Relaxed point defects in LaTaO4 (P2/c)

Each is one defect in a periodic cell, named by the atoms that it adds and removes. Nearby atoms may have rearranged, and its site needn't be the most stable one. Unless it was free, the lattice is the bulk crystal's, which may come from another functional.

N in place of one O atom (La12NO47Ta12, charge +1), loosely relaxed in r2SCAN:
72
Lattice="5.9632 -5.7217 -5.4305 5.9632 5.7217 -5.4305 4.033 0 10.896" pbc="T T T"
O 10.336 0.596 -8.764
Ta 8.784 -1.813 -6.805
La 11.439 1.315 -6.767
O 9.993 -0.559 -6.067
O 7.465 -2.57 -5.51
O 7.458 3.215 -5.461
O 9.796 2.496 -5.39
O 7.263 0.575 -4.797
O 12.553 0.594 -4.781
Ta 8.509 -4.038 -4.25
La 5.823 -1.317 -4.121
La 11.115 -1.311 -4.085
Ta 8.461 1.822 -4.062
La 5.772 4.355 -4.077
O 4.324 0.571 -3.353
O 9.644 0.571 -3.313
N 7.7 -3.145 -2.66
O 9.107 -2.438 -2.691
O 7.119 2.509 -2.743
O 4.131 3.219 -2.703
O 9.45 3.213 -2.663
O 4.213 -2.496 -2.649
O 12.213 -0.591 -2.076
O 6.848 -0.538 -2.057
O 6.939 5.155 -2.095
Ta 2.828 -1.817 -1.353
La 5.47 1.358 -1.367
La 10.797 1.364 -1.321
Ta 8.115 3.902 -1.342
Ta 8.004 -1.667 -1.154
O 14.61 -0.582 -0.6
O 3.949 -0.53 -0.568
O 9.351 -0.518 -0.553
O 12.09 -2.527 -0.016
O 3.881 2.54 0.002
O 6.785 3.231 -0.014
O 9.099 -3.156 0.096
O 6.72 -2.473 0.057
O 9.121 2.508 0.063
O 1.257 0.51 0.59
O 6.669 0.531 0.592
O 11.97 0.578 0.657
Ta 7.805 -3.895 1.409
La 5.118 -1.323 1.429
La 10.491 -1.326 1.422
Ta 7.792 1.812 1.38
Ta 13.153 1.825 1.392
O 8.978 -5.164 2.109
O 3.798 0.618 2.065
O 9 0.59 2.132
O 6.486 -3.21 2.74
O 11.797 -3.208 2.708
O 6.419 2.499 2.683
O 11.838 2.51 2.719
O 8.82 -2.514 2.787
O 8.787 3.211 2.775
O 6.291 -0.56 3.395
O 11.631 -0.556 3.385
La 10.113 -4.388 4.064
Ta 7.486 -1.811 4.113
La 4.785 1.322 4.144
La 10.15 1.36 4.105
Ta 7.459 3.894 4.093
O 3.355 -0.577 4.819
O 8.701 -0.568 4.834
O 6.174 -2.5 5.445
O 8.52 -3.197 5.504
O 8.476 2.505 5.486
O 5.947 0.571 6.089
La 4.502 -1.362 6.812
Ta 7.157 1.81 6.815
O 5.649 -0.592 8.796

N in place of one O atom (La12NO47Ta12, charge +3), loosely relaxed in r2SCAN:
72
Lattice="5.9632 -5.7217 -5.4305 5.9632 5.7217 -5.4305 4.033 0 10.896" pbc="T T T"
O 10.388 0.614 -8.847
Ta 8.791 -1.851 -6.788
La 11.365 1.391 -6.812
O 9.997 -0.583 -6.12
O 7.412 3.18 -5.471
O 7.425 -2.694 -5.426
O 9.765 2.514 -5.387
O 12.611 0.591 -4.92
O 7.252 0.558 -4.794
La 5.708 -1.277 -4.086
La 11.192 -1.254 -4.106
Ta 8.436 1.805 -4.068
La 5.721 4.285 -4.115
Ta 8.466 -3.578 -3.963
O 4.304 0.581 -3.323
O 9.647 0.566 -3.346
O 7.043 -3.072 -2.761
O 7.138 2.607 -2.754
O 4.128 -2.493 -2.674
O 9.462 -2.493 -2.677
O 4.133 3.222 -2.69
O 9.531 3.172 -2.638
O 7.33 5.452 -2.417
O 12.29 -0.564 -2.085
O 6.94 -0.49 -2.082
La 10.842 1.317 -1.356
La 5.473 1.353 -1.354
Ta 2.789 -1.817 -1.335
Ta 8.1 -1.727 -1.316
Ta 8.272 3.826 -1.32
O 3.978 -0.564 -0.6
O 14.675 -0.606 -0.615
O 9.317 -0.538 -0.585
O 6.809 3.307 -0.116
O 9.139 -3.199 0.009
O 6.802 -2.452 -0.033
O 12.106 -2.546 -0.033
O 9.13 2.515 0.005
O 3.872 2.576 0.111
O 6.558 0.624 0.651
O 11.961 0.56 0.672
Ta 7.819 -3.9 1.314
La 5.178 -1.38 1.341
La 10.483 -1.334 1.384
Ta 7.803 1.821 1.377
Ta 13.141 1.833 1.365
N 2.013 0.095 1.777
O 3.398 0.439 2.046
O 8.996 -5.152 2.068
O 8.971 0.577 2.097
O 6.495 -3.223 2.644
O 11.802 -3.234 2.729
O 6.46 2.514 2.686
O 11.801 2.525 2.697
O 8.804 3.205 2.748
O 8.835 -2.531 2.761
O 6.252 -0.588 3.343
O 11.595 -0.632 3.433
La 10.04 -4.374 4.007
Ta 7.477 -1.818 4.069
La 4.88 1.324 4.141
La 10.155 1.334 4.089
Ta 7.485 3.883 4.079
O 3.403 -0.578 4.817
O 8.647 -0.557 4.806
O 6.164 -2.524 5.404
O 8.502 -3.198 5.461
O 8.495 2.511 5.51
O 5.955 0.558 6.092
La 4.543 -1.36 6.842
Ta 7.145 1.809 6.822
O 5.59 -0.552 8.909

N in place of one O atom (La12NO47Ta12, charge +2, atomic moments summing to 0.7 μB), loosely relaxed in r2SCAN:
72
Lattice="5.9632 -5.7217 -5.4305 5.9632 5.7217 -5.4305 4.033 0 10.896" pbc="T T T"
O 10.222 0.544 -8.727
Ta 8.818 -1.769 -6.816
La 11.371 1.295 -6.76
O 9.998 -0.541 -6.02
O 7.591 -2.541 -5.495
O 9.8 2.525 -5.388
O 7.466 3.258 -5.422
O 7.269 0.586 -4.798
O 12.605 0.591 -4.794
N 7.006 -4.836 -4.364
La 5.777 -1.336 -4.165
Ta 8.769 -3.8 -4.129
La 11.224 -1.261 -4.058
Ta 8.478 1.814 -4.056
La 5.742 4.308 -4.038
O 6.806 -3.891 -3.411
O 4.345 0.552 -3.346
O 9.655 0.565 -3.299
O 4.182 -2.491 -2.655
O 9.151 -2.534 -2.681
O 7.161 2.467 -2.716
O 4.164 3.187 -2.673
O 9.483 3.233 -2.672
O 6.888 -0.757 -2.123
O 6.93 5.106 -2.072
O 12.256 -0.572 -2.035
La 5.547 1.293 -1.391
Ta 2.821 -1.804 -1.338
La 10.823 1.401 -1.336
Ta 8.159 3.904 -1.331
Ta 8.187 -1.694 -1.184
O 14.657 -0.58 -0.58
O 3.932 -0.5 -0.554
O 9.327 -0.436 -0.519
O 6.818 -2.53 -0.053
O 12.125 -2.533 0.002
O 4.039 2.569 0.019
O 6.837 3.219 0.001
O 9.185 -3.13 0.068
O 9.168 2.522 0.079
O 6.689 0.53 0.586
O 11.937 0.616 0.655
Ta 7.839 -3.879 1.367
La 5.17 -1.355 1.363
La 10.535 -1.299 1.429
Ta 7.819 1.815 1.38
Ta 13.143 1.837 1.402
O 9.017 -5.137 2.097
O 3.771 0.579 2.089
O 9.019 0.594 2.144
O 6.511 -3.191 2.677
O 11.812 -3.192 2.715
O 6.446 2.507 2.684
O 11.818 2.553 2.718
O 8.852 -2.52 2.781
O 8.803 3.218 2.788
O 6.304 -0.564 3.346
O 11.657 -0.533 3.381
La 10.107 -4.371 4.045
Ta 7.492 -1.807 4.084
La 10.165 1.382 4.107
Ta 7.497 3.901 4.118
La 4.884 1.299 4.165
O 3.379 -0.556 4.832
O 8.694 -0.559 4.808
O 6.18 -2.482 5.411
O 8.522 -3.205 5.501
O 8.5 2.503 5.511
O 5.985 0.551 6.112
La 4.514 -1.355 6.836
Ta 7.175 1.808 6.838
O 5.621 -0.545 8.891

N in place of one O atom (La24NO95Ta24, charge -1), loosely relaxed in r2SCAN:
144
Lattice="-6.6066 0 10.8727 -4.6764 11.4433 -5.4538 -4.6764 -11.4433 -5.4538" pbc="T T T"
O -8.18 -3.228 -8.213
N -8.145 2.559 -8.193
O -8.377 -0.597 -7.551
Ta -7.209 3.859 -6.857
Ta -7.173 -1.825 -6.816
La -9.795 1.367 -6.84
O -5.974 -6.307 -6.072
O -11.3 -0.576 -6.086
O -5.987 -0.582 -6.073
O -5.928 5.126 -6.116
O -8.501 -2.506 -5.486
O -6.174 -8.951 -5.436
O -6.162 -3.224 -5.422
O -6.17 2.496 -5.407
O -8.498 3.236 -5.448
O -6.168 8.233 -5.426
O -8.686 -5.142 -4.835
O -8.687 0.579 -4.828
La -4.788 -7.075 -4.051
Ta -7.492 -3.902 -4.092
La -10.152 -1.332 -4.106
La -4.837 -1.327 -4.091
Ta -7.498 1.824 -4.087
La -10.149 4.391 -4.104
La -4.86 4.389 -4.13
Ta -7.494 7.551 -4.095
La -4.825 10.115 -4.095
O -6.306 -10.862 -3.358
O -11.617 0.583 -3.37
O -6.303 6.308 -3.356
O -6.301 -5.138 -3.348
O -6.301 0.58 -3.346
O -8.823 -3.219 -2.763
O -3.506 -3.203 -2.764
O -3.505 2.499 -2.759
O -6.503 -8.213 -2.716
O -11.807 -2.501 -2.716
O -6.49 -2.493 -2.705
O -8.828 2.502 -2.749
O -11.802 3.224 -2.726
O -6.487 3.221 -2.696
O -6.485 8.947 -2.704
O -9.01 -6.293 -2.113
O -3.676 -6.236 -2.07
O -9.015 -0.575 -2.113
O -3.691 -0.571 -2.103
O -9.009 5.148 -2.11
O -3.692 5.142 -2.11
Ta -7.816 -7.536 -1.378
La -10.477 -4.382 -1.381
La -5.148 -4.377 -1.368
Ta -13.142 -1.823 -1.391
Ta -7.82 -1.814 -1.374
Ta -2.497 -1.814 -1.367
La -10.495 1.347 -1.367
La -5.156 1.341 -1.367
Ta -7.817 3.904 -1.372
Ta -2.494 3.908 -1.365
La -5.152 7.06 -1.369
Ta -7.813 9.631 -1.373
O -11.945 -0.581 -0.658
O -11.944 5.167 -0.663
O -6.624 -6.294 -0.637
O -6.627 -0.574 -0.633
O -1.304 -0.575 -0.628
O -6.621 5.147 -0.635
O -9.148 -8.224 -0.052
O -6.807 -8.93 0.011
O -12.127 -3.219 0.006
O -6.811 -3.209 0.019
O -9.151 -2.496 -0.044
O -3.827 -2.493 -0.036
O -6.799 2.51 0.021
O -12.119 2.553 -0.002
O -9.138 3.218 -0.041
O -3.83 3.225 -0.038
O -6.807 8.226 0.014
O -9.144 8.948 -0.044
O -9.33 -5.137 0.605
O -4.023 -5.126 0.636
O -14.654 0.555 0.571
O -9.327 0.58 0.605
O -4.016 0.583 0.618
O -9.326 6.305 0.597
Ta -8.132 -9.622 1.337
La -10.793 -7.06 1.341
Ta -13.457 -3.906 1.332
Ta -8.141 -3.893 1.346
La -10.82 -1.32 1.344
Ta -8.132 1.819 1.345
La -10.814 4.369 1.338
Ta -8.138 7.543 1.343
La -5.476 -1.331 1.352
Ta -13.498 1.83 1.354
Ta -2.818 1.823 1.356
La -5.471 4.388 1.353
O -12.254 6.315 2.05
O -12.26 -5.145 2.072
O -6.944 -5.132 2.082
O -12.27 0.568 2.075
O -6.939 0.578 2.085
O -6.94 6.306 2.083
O -9.461 -8.939 2.66
O -9.469 -3.214 2.677
O -4.148 -3.21 2.687
O -12.449 -2.511 2.731
O -7.133 -2.492 2.734
O -9.441 2.496 2.683
O -4.155 2.506 2.684
O -7.113 3.221 2.738
O -9.468 8.22 2.673
O -12.335 3.229 2.759
O -9.655 -6.302 3.327
O -9.654 -0.572 3.322
O -4.332 -0.575 3.338
O -9.625 5.149 3.313
O -9.653 10.861 3.316
La -11.151 1.359 4.034
La -11.112 -10.102 4.06
Ta -8.447 -7.543 4.066
La -11.117 -4.396 4.063
La -5.802 -4.374 4.073
Ta -8.463 -1.811 4.062
La -5.795 1.34 4.07
Ta -8.451 3.904 4.064
La -11.14 7.029 4.065
O -7.267 -0.572 4.803
O -7.253 5.143 4.805
O -9.8 -8.245 5.359
O -9.792 -2.495 5.391
O -9.778 3.225 5.394
O -9.789 8.934 5.394
O -7.453 -3.205 5.456
O -7.442 2.502 5.46
O -9.967 -5.139 6.046
O -9.98 0.584 6.042
O -9.966 6.294 6.046
O -4.648 0.578 6.055
Ta -8.782 -3.892 6.783
La -6.122 -1.335 6.789
Ta -8.785 1.821 6.782
O -7.588 0.581 7.521
O -7.773 -2.497 8.179
O -7.775 3.225 8.174

N in place of one O atom (La24NO95Ta24, atomic moments summing to 0.8 μB), relaxed in r2SCAN:
144
Lattice="-6.6066 0 10.8727 -4.6764 11.4433 -5.4538 -4.6764 -11.4433 -5.4538" pbc="T T T"
O -8.183 -3.225 -8.213
N -8.032 2.5 -8.187
O -8.381 -0.596 -7.556
Ta -7.178 -1.827 -6.819
La -9.82 1.327 -6.807
Ta -7.223 3.936 -6.768
O -5.967 -6.302 -6.08
O -11.294 -0.575 -6.092
O -5.993 -0.575 -6.079
O -5.955 5.155 -6.075
O -8.506 -2.508 -5.488
O -6.155 -8.939 -5.43
O -6.167 -3.22 -5.427
O -6.174 2.528 -5.393
O -8.525 3.242 -5.447
O -6.172 8.225 -5.423
O -8.689 -5.146 -4.835
O -8.687 0.587 -4.826
La -4.796 -7.054 -4.098
Ta -7.494 -3.906 -4.096
La -10.155 -1.341 -4.099
La -4.84 -1.334 -4.092
Ta -7.49 1.826 -4.076
La -10.172 4.397 -4.088
La -4.834 4.39 -4.083
Ta -7.501 7.543 -4.093
La -4.848 10.094 -4.095
O -6.284 -10.861 -3.352
O -6.297 -5.145 -3.363
O -11.622 0.576 -3.375
O -6.306 6.302 -3.354
O -6.304 0.579 -3.344
O -8.823 -3.221 -2.767
O -3.509 -3.213 -2.761
O -8.822 2.507 -2.751
O -3.506 2.503 -2.755
O -6.457 -8.225 -2.705
O -11.809 -2.503 -2.716
O -6.488 -2.501 -2.705
O -11.811 3.217 -2.73
O -6.485 3.221 -2.686
O -6.491 8.94 -2.701
O -9.004 -6.302 -2.117
O -3.719 -6.259 -2.07
O -9.008 -0.578 -2.118
O -3.695 -0.577 -2.105
O -3.684 5.148 -2.096
O -9.011 5.15 -2.106
Ta -7.804 -7.543 -1.383
La -10.478 -4.384 -1.383
La -5.167 -4.375 -1.367
Ta -13.142 -1.819 -1.391
Ta -7.816 -1.817 -1.376
Ta -2.503 -1.818 -1.365
La -10.47 1.338 -1.389
La -5.152 1.341 -1.362
Ta -7.818 3.91 -1.365
Ta -2.491 3.906 -1.363
La -5.158 7.059 -1.366
Ta -7.819 9.627 -1.375
O -11.956 -0.567 -0.652
O -11.952 5.154 -0.66
O -6.627 -6.296 -0.632
O -6.622 -0.576 -0.637
O -1.31 -0.577 -0.629
O -6.622 5.149 -0.627
O -9.14 -8.224 -0.058
O -9.149 -2.502 -0.052
O -6.804 -8.946 0.008
O -12.129 -3.215 0.001
O -6.812 -3.211 0.022
O -3.831 -2.5 -0.034
O -12.093 2.532 -0.015
O -6.809 2.507 0.023
O -9.146 3.227 -0.037
O -3.819 3.22 -0.034
O -6.812 8.228 0.018
O -9.148 8.942 -0.048
O -9.335 -5.139 0.605
O -4.016 -5.143 0.625
O -14.671 0.539 0.568
O -9.326 0.578 0.598
O -3.999 0.58 0.622
O -9.338 6.301 0.607
Ta -8.139 -9.63 1.332
La -10.8 -7.059 1.33
Ta -13.457 -3.902 1.33
Ta -8.145 -3.895 1.345
La -10.797 -1.336 1.336
Ta -13.442 1.757 1.257
Ta -8.146 1.824 1.349
La -10.814 4.392 1.326
Ta -8.141 7.54 1.346
La -5.48 -1.333 1.352
Ta -2.802 1.821 1.356
La -5.475 4.382 1.354
O -12.219 0.567 2.042
O -12.262 -5.142 2.069
O -6.952 -5.135 2.088
O -6.947 0.583 2.085
O -12.267 6.307 2.067
O -6.947 6.3 2.084
O -9.471 -8.939 2.649
O -9.472 -3.211 2.673
O -4.153 -3.212 2.688
O -12.453 -2.503 2.726
O -7.136 -2.493 2.737
O -9.486 2.504 2.673
O -4.131 2.506 2.682
O -12.52 3.239 2.723
O -7.14 3.219 2.738
O -9.469 8.225 2.672
O -9.656 -6.298 3.317
O -9.661 -0.571 3.331
O -4.332 -0.573 3.339
O -9.663 5.142 3.319
O -9.657 10.866 3.321
La -11.133 -10.104 4.033
Ta -8.459 -7.542 4.047
La -11.12 -4.381 4.054
La -5.807 -4.377 4.074
Ta -8.465 -1.809 4.066
La -11.158 1.34 4.061
La -5.801 1.345 4.068
Ta -8.471 3.903 4.063
La -11.122 7.057 4.062
O -7.267 -0.571 4.804
O -7.275 5.144 4.8
O -9.787 -8.265 5.342
O -9.794 -2.5 5.394
O -9.8 3.219 5.39
O -9.793 8.94 5.392
O -7.454 -3.207 5.46
O -7.46 2.506 5.455
O -9.969 -5.144 6.044
O -9.993 0.583 6.04
O -4.657 0.574 6.049
O -9.971 6.299 6.047
Ta -8.782 -3.893 6.786
La -6.125 -1.338 6.79
Ta -8.796 1.822 6.777
O -7.602 0.577 7.511
O -7.777 -2.5 8.179
O -7.777 3.218 8.172
